Relaxed structures from a DFT study of the reaction SiCl2(g) → SiCl2* (addition to dangling bonds; the Si atom bridges the two sites) at two bonded surface atoms (bare Ge and bare Ge) on otherwise H-covered Ge(110)

They can include metastable forms and reference structures, such as a clean host or a free molecule. Learned potentials proposed many of the starting structures, and made any amorphous part.

A slab (Cl2Ge60H22Si), relaxed in r2SCAN+rVV10 with the first 24 atoms held:
85
Lattice="12.0007 0 0 0 11.3144 0 0 0 27.5" pbc="T T F"
H 0 0.889 6
H 4 0.889 6
H 8.001 0.889 6
H 2 3.354 6
H 6 3.354 6
H 10.001 3.354 6
H 0 6.546 6
H 4 6.546 6
H 8.001 6.546 6
H 2 9.011 6
H 6 9.011 6
H 10.001 9.011 6
Ge 0 0 7.257
Ge 4 0 7.257
Ge 8.001 0 7.257
Ge 2 4.243 7.257
Ge 6 4.243 7.257
Ge 10.001 4.243 7.257
Ge 0 5.657 7.257
Ge 4 5.657 7.257
Ge 8.001 5.657 7.257
Ge 2 9.9 7.257
Ge 6 9.9 7.257
Ge 10.001 9.9 7.257
Ge 0.004 1.421 9.236
Ge 3.996 1.419 9.235
Ge 8 1.427 9.227
Ge 5.994 2.832 9.229
Ge 10.002 2.83 9.233
Ge 0.005 7.068 9.229
Ge 7.997 7.07 9.232
Ge 2.003 8.48 9.235
Ge 5.995 8.479 9.236
Ge 10 8.472 9.227
Ge 2.003 2.84 9.258
Ge 3.996 7.059 9.259
Ge 3.997 0 11.222
Ge 8.006 0.005 11.205
Ge 5.998 4.244 11.218
Ge 9.999 4.241 11.225
Ge -0.001 5.655 11.217
Ge 7.999 5.659 11.224
Ge 2.001 9.899 11.221
Ge 6.006 9.915 11.21
Ge 9.991 9.895 11.204
Ge 11.991 11.298 11.209
Ge 1.997 4.234 11.287
Ge 3.999 5.663 11.29
Ge 4.01 1.389 13.23
Ge 8.004 1.398 13.206
Ge 11.96 1.361 13.218
Ge 6.008 2.805 13.179
Ge 9.994 2.82 13.213
Ge 8.002 7.081 13.212
Ge 11.986 7.097 13.177
Ge 1.985 8.51 13.228
Ge 6.033 8.535 13.219
Ge 9.991 8.503 13.205
Ge 1.968 2.733 13.251
Ge 4.025 7.16 13.26
Ge 6.01 4.227 15.133
Ge 11.988 5.674 15.129
Ge 1.968 4.249 15.163
Ge 10.005 4.266 15.169
Ge 4.022 5.645 15.178
Ge 7.992 5.637 15.169
Ge 1.991 9.919 15.212
Ge 6.014 9.929 15.213
Ge 9.986 9.901 15.2
Ge 4.002 11.292 15.213
Ge 8.008 11.313 15.2
Ge 11.981 11.284 15.213
H 3.995 0.899 16.447
H 8.028 0.915 16.437
H 11.974 0.9 16.44
H 6.055 3.318 16.369
H 10.026 3.389 16.435
H 7.971 6.515 16.434
H 11.956 6.58 16.368
H 1.998 8.996 16.445
H 6.023 8.999 16.441
H 9.964 8.983 16.437
Si 2.986 4.93 17.202
Cl 4.072 3.68 18.416
Cl 1.905 6.149 18.452

A slab (Cl2Ge60H22Si), relaxed in r2SCAN+rVV10 with the first 24 atoms held:
85
Lattice="12.0007 0 0 0 11.3144 0 0 0 27.5" pbc="T T F"
H 0 0.889 6
H 4 0.889 6
H 8.001 0.889 6
H 2 3.354 6
H 6 3.354 6
H 10.001 3.354 6
H 0 6.546 6
H 4 6.546 6
H 8.001 6.546 6
H 2 9.011 6
H 6 9.011 6
H 10.001 9.011 6
Ge 0 0 7.257
Ge 4 0 7.257
Ge 8.001 0 7.257
Ge 2 4.243 7.257
Ge 6 4.243 7.257
Ge 10.001 4.243 7.257
Ge 0 5.657 7.257
Ge 4 5.657 7.257
Ge 8.001 5.657 7.257
Ge 2 9.9 7.257
Ge 6 9.9 7.257
Ge 10.001 9.9 7.257
Ge 0.005 1.421 9.236
Ge 3.997 1.42 9.235
Ge 8.001 1.428 9.227
Ge 5.995 2.832 9.229
Ge 10.003 2.83 9.233
Ge 0.006 7.069 9.229
Ge 7.998 7.07 9.233
Ge 2.004 8.481 9.235
Ge 5.996 8.479 9.236
Ge 10.001 8.473 9.227
Ge 2.004 2.84 9.258
Ge 3.997 7.06 9.258
Ge 3.999 0 11.221
Ge 8.009 0.005 11.204
Ge 6 4.245 11.217
Ge 10.002 4.242 11.224
Ge 0.002 5.656 11.218
Ge 8.001 5.66 11.225
Ge 2.003 9.9 11.221
Ge 6.009 9.916 11.21
Ge 9.993 9.895 11.204
Ge 11.994 11.299 11.21
Ge 2 4.237 11.287
Ge 4.002 5.666 11.287
Ge 4.014 1.39 13.229
Ge 8.008 1.398 13.205
Ge 11.965 1.364 13.218
Ge 6.013 2.805 13.178
Ge 9.997 2.82 13.212
Ge 8.005 7.081 13.213
Ge 11.991 7.096 13.178
Ge 1.989 8.511 13.23
Ge 6.038 8.538 13.219
Ge 9.995 8.503 13.205
Ge 1.973 2.737 13.253
Ge 4.03 7.164 13.254
Ge 6.012 4.227 15.131
Ge 11.99 5.673 15.13
Ge 8.013 0 15.2
Ge 1.974 4.25 15.171
Ge 10.007 4.266 15.168
Ge 4.028 5.649 15.17
Ge 7.994 5.636 15.169
Ge 1.996 9.922 15.213
Ge 6.018 9.931 15.214
Ge 9.991 9.902 15.2
Ge 4.007 11.295 15.213
Ge 11.985 11.286 15.213
H 4 0.903 16.447
H 8.035 0.918 16.436
H 11.976 0.902 16.44
H 6.05 3.319 16.367
H 10.028 3.388 16.433
H 7.973 6.514 16.435
H 11.952 6.582 16.367
H 2.003 9.002 16.448
H 6.027 9.001 16.441
H 9.97 8.985 16.437
Si 3.002 4.951 17.201
Cl 4.079 3.712 18.435
Cl 1.919 6.188 18.43
